Relaxed crystal structures

ZnGa2SiO6 (P4/nmm), relaxed in r2SCAN:
{"group": "P4/nmm", "origin": 2, "cell": {"a": 5.056, "c": 10.058}, "sites": [["Zn", "2c", 0.25, 0.25, 0.3523], ["Ga", "4f", 0.75, 0.25, 0.1731], ["Si", "2c", 0.25, 0.25, 0.6881], ["O", "2a", 0.75, 0.25, 0], ["O", "2c", 0.25, 0.25, 0.5326], ["O", "8j", 0.0144, 0.0144, 0.7471]]}

ZnGa2SiO6 (Cmcm), relaxed in r2SCAN:
{"group": "Cmcm", "cell": {"a": 17.036, "b": 8.085, "c": 5.83}, "sites": [["Zn", "4c", 0, 0.3796, 0.25], ["Zn", "4a", 0, 0, 0], ["Si", "8g", 0.1667, 0.1366, 0.25], ["Ga", "8e", 0.324, 0, 0], ["Ga", "8g", 0.4112, 0.2569, 0.25], ["O", "8f", 0, 0.2406, 0.9693], ["O", "16h", 0.1625, 0.253, 0.0208], ["O", "8g", 0.0933, 0.0027, 0.25], ["O", "8g", 0.2482, 0.0275, 0.25], ["O", "8g", 0.0985, 0.5196, 0.25]]}

ZnGa2SiO6 (P21/c), relaxed in r2SCAN:
{"group": "P2_1/a", "cell": {"a": 12.067, "b": 6.121, "c": 5.656, "beta": 102.89}, "sites": [["Si", "4e", 0.8317, 0.1211, 0.7921], ["Zn", "4e", 0.8311, 0.63, 0.7733], ["Ga", "4e", 0.0895, 0.1284, 0.691], ["Ga", "4e", 0.0856, 0.5974, 0.7163], ["O", "4e", 0.8955, 0.1262, 0.0855], ["O", "4e", 0.9237, 0.644, 0.092], ["O", "4e", 0.916, 0.0969, 0.5971], ["O", "4e", 0.9324, 0.6418, 0.5545], ["O", "4e", 0.757, 0.3445, 0.739], ["O", "4e", 0.7475, 0.9086, 0.7452]]}

ZnGa2SiO6 (P21/c), relaxed in r2SCAN:
{"group": "P2_1/n", "cell": {"a": 9.425, "b": 8.741, "c": 5.124, "beta": 101.83}, "sites": [["Ga", "4e", -0.0031, 0.9028, 0.2574], ["Zn", "4e", -0.0001, 0.2796, 0.2523], ["Si", "4e", 0.305, 0.0928, 0.1987], ["Ga", "4e", 0.3033, 0.9094, 0.7032], ["O", "4e", 0.1235, 0.0834, 0.1183], ["O", "4e", 0.105, 0.9181, 0.626], ["O", "4e", 0.3799, 0.2427, 0.3615], ["O", "4e", 0.3808, 0.7442, 0.8822], ["O", "4e", 0.3618, 0.0782, -0.081], ["O", "4e", 0.3603, 0.9415, 0.3807]]}

ZnGa2SiO6 (P42/nmc), relaxed in r2SCAN:
{"group": "P4_2/nmc", "origin": 1, "cell": {"a": 5.782, "c": 12.169}, "sites": [["Zn", "4d", 0, 0.5, 0.1629], ["Si", "4c", 0, 0, 0.1687], ["Ga", "8g", 0, 0.2497, 0.4089], ["O", "8g", 0, 0.2519, 0.8999], ["O", "8g", 0, 0.2308, 0.5715], ["O", "8g", 0, 0.2235, 0.2494]]}

ZnGa2SiO6 (Aem2), relaxed in r2SCAN:
{"group": "Aem2", "cell": {"a": 8.031, "b": 5.833, "c": 17.178}, "sites": [["Zn", "4c", 0.3724, 0.25, 0.005], ["Zn", "4a", 0, 0, -0.0099], ["Si", "4c", 0.1347, 0.25, 0.1612], ["Si", "4c", 0.6387, 0.25, 0.3276], ["Ga", "4a", 0, 0, 0.3171], ["Ga", "4b", 0.5, 0, 0.1729], ["Ga", "4c", 0.2746, 0.25, 0.4067], ["Ga", "4c", 0.7598, 0.25, 0.0838], ["O", "8d", 0.2436, 0.9677, -0.0045], ["O", "8d", 0.2518, 0.0209, 0.1575], ["O", "8d", 0.7537, 0.0196, 0.3315], ["O", "4c", 0.0044, 0.25, 0.0868], ["O", "4c", 0.5108, 0.25, 0.4019], ["O", "4c", 0.024, 0.25, 0.2419], ["O", "4c", 0.5259, 0.25, 0.2477], ["O", "4c", 0.5212, 0.25, 0.0965], ["O", "4c", 0.0281, 0.25, 0.396]]}

ZnGa2SiO6 (Cmcm), relaxed in r2SCAN:
{"group": "Cmcm", "cell": {"a": 17.328, "b": 8.008, "c": 5.832}, "sites": [["Zn", "4c", 0, 0.1331, 0.25], ["Zn", "4b", 0, 0.5, 0], ["Si", "8g", 0.1704, 0.138, 0.25], ["Ga", "8e", 0.3244, 0, 0], ["Ga", "8g", 0.4113, 0.2722, 0.25], ["O", "8f", 0, 0.2527, 0.9654], ["O", "16h", 0.1637, 0.2539, 0.0204], ["O", "8g", 0.0974, 0.008, 0.25], ["O", "8g", 0.2498, 0.026, 0.25], ["O", "8g", 0.0971, 0.527, 0.25]]}

ZnGa2SiO6 (Imma), relaxed in r2SCAN:
{"group": "Imma", "cell": {"a": 17.096, "b": 5.811, "c": 8.074}, "sites": [["Zn", "4e", 0, 0.25, 0.3819], ["Zn", "4a", 0, 0, 0], ["Si", "8i", 0.1652, 0.25, 0.135], ["Ga", "8f", 0.3225, 0, 0], ["Ga", "8i", 0.0886, 0.25, 0.757], ["O", "8h", 0, 0.9696, 0.2431], ["O", "16j", 0.1621, 0.0174, 0.25], ["O", "8i", 0.0914, 0.25, 0.0035], ["O", "8i", 0.246, 0.25, 0.0228], ["O", "8i", 0.1006, 0.25, 0.5202]]}

ZnGa2SiO6 (P2/m), relaxed in r2SCAN:
{"group": "P2/m", "cell": {"a": 8.3, "b": 17.198, "c": 5.781, "beta": 89.87}, "sites": [["Zn", "2m", 0.1235, 0, 0.2542], ["Zn", "4o", 0.3779, 0.1739, 0.2466], ["Zn", "2i", 0, 0.1688, 0], ["Ga", "1d", 0.5, 0, 0], ["Ga", "1g", 0.5, 0, 0.5], ["Ga", "4o", 0.7499, 0.0861, 0.2475], ["Ga", "2k", 0, 0.1668, 0.5], ["Ga", "4o", 0.7552, 0.2597, 0.2479], ["Ga", "2j", 0.5, 0.3445, 0], ["Ga", "2l", 0.5, 0.3449, 0.5], ["Si", "4o", 0.1418, 0.3346, 0.2537], ["Si", "2n", 0.1681, 0.5, 0.2513], ["Si", "2n", 0.6425, 0.5, 0.2492], ["O", "2m", 0.2626, 0, 0.9801], ["O", "2m", 0.2646, 0, 0.5238], ["O", "4o", 0.9859, 0.0919, 0.2586], ["O", "4o", 0.5108, 0.0792, 0.2507], ["O", "4o", 0.2429, 0.173, 0.97], ["O", "4o", 0.2319, 0.1737, 0.5211], ["O", "4o", 0.003, 0.2654, 0.2588], ["O", "4o", 0.5211, 0.2687, 0.2508], ["O", "4o", 0.2566, 0.3292, 0.0229], ["O", "4o", 0.2583, 0.33, 0.4817], ["O", "4o", 0.0603, 0.4211, 0.2519], ["O", "4o", 0.5292, 0.4209, 0.2492], ["O", "2n", 0.2647, 0.5, 0.0008], ["O", "2n", 0.2655, 0.5, 0.5007]]}

ZnGa2SiO6 (Pbcm), relaxed in r2SCAN:
{"group": "Pbcm", "cell": {"a": 17.179, "b": 8.031, "c": 5.833}, "sites": [["Zn", "4d", 0.2599, 0.6229, 0.25], ["Zn", "4c", 0.2452, 0.25, 0], ["Si", "4d", 0.4158, 0.3852, 0.25], ["Si", "4d", 0.0823, 0.6117, 0.25], ["Ga", "4c", 0.0724, 0.25, 0], ["Ga", "4c", 0.5718, 0.25, 0], ["Ga", "4d", 0.1617, 0.9752, 0.25], ["Ga", "4d", 0.3387, 0.0094, 0.25], ["O", "8e", 0.2506, 0.494, 0.9677], ["O", "8e", 0.4126, 0.502, 0.0206], ["O", "8e", 0.0866, 0.0036, 0.5198], ["O", "4d", 0.3416, 0.2545, 0.25], ["O", "4d", 0.1567, 0.7393, 0.25], ["O", "4d", 0.4966, 0.275, 0.25], ["O", "4d", 0.0024, 0.7252, 0.25], ["O", "4d", 0.3519, 0.7709, 0.25], ["O", "4d", 0.1514, 0.2217, 0.25]]}

MgGa2SiO6 (Aem2), relaxed in r2SCAN:
{"group": "Aem2", "cell": {"a": 8.059, "b": 5.826, "c": 17.07}, "sites": [["Mg", "4c", 0.3738, 0.25, 0.005], ["Mg", "4a", 0, 0, -0.0089], ["Si", "4c", 0.133, 0.25, 0.1605], ["Si", "4c", 0.6399, 0.25, 0.328], ["Ga", "4a", 0, 0, 0.3182], ["Ga", "4b", 0.5, 0, 0.1732], ["Ga", "4c", 0.2755, 0.25, 0.4083], ["Ga", "4c", 0.7578, 0.25, 0.0828], ["O", "8d", 0.246, 0.9687, -0.0044], ["O", "8d", 0.2501, 0.0212, 0.1572], ["O", "8d", 0.7552, 0.019, 0.3318], ["O", "4c", 0.0067, 0.25, 0.0833], ["O", "4c", 0.5123, 0.25, 0.4023], ["O", "4c", 0.0224, 0.25, 0.2418], ["O", "4c", 0.5265, 0.25, 0.2481], ["O", "4c", 0.521, 0.25, 0.0974], ["O", "4c", 0.0255, 0.25, 0.3996]]}

MgGa2SiO6 (P21/c), relaxed in r2SCAN:
{"group": "P2_1/n", "cell": {"a": 9.389, "b": 8.689, "c": 5.128, "beta": 101.26}, "sites": [["Ga", "4e", -0.0043, 0.9015, 0.259], ["Mg", "4e", 0.0016, 0.2762, 0.2509], ["Si", "4e", 0.3055, 0.0943, 0.1951], ["Ga", "4e", 0.3032, 0.9108, 0.6999], ["O", "4e", 0.1235, 0.0882, 0.1193], ["O", "4e", 0.1042, 0.9171, 0.6275], ["O", "4e", 0.3804, 0.2432, 0.3612], ["O", "4e", 0.38, 0.7465, 0.8821], ["O", "4e", 0.3628, 0.0811, -0.0856], ["O", "4e", 0.3604, 0.9415, 0.375]]}
